Relaxed crystal structures

LuNi4Cu (P-6m2), relaxed in PBE:
{"group": "P-6m2", "cell": {"a": 4.858, "c": 3.981}, "sites": [["Lu", "1a", 0, 0, 0], ["Cu", "1c", "1/3", "2/3", 0], ["Ni", "1e", "2/3", "1/3", 0], ["Ni", "3k", 0.5009, 0.4991, 0.5]]}

LuNi2 (Fd-3m), relaxed in PBE:
{"group": "Fd-3m", "origin": 2, "cell": {"a": 7.084}, "sites": [["Lu", "8a", 0.125, 0.125, 0.125], ["Ni", "16d", 0.5, 0.5, 0.5]]}
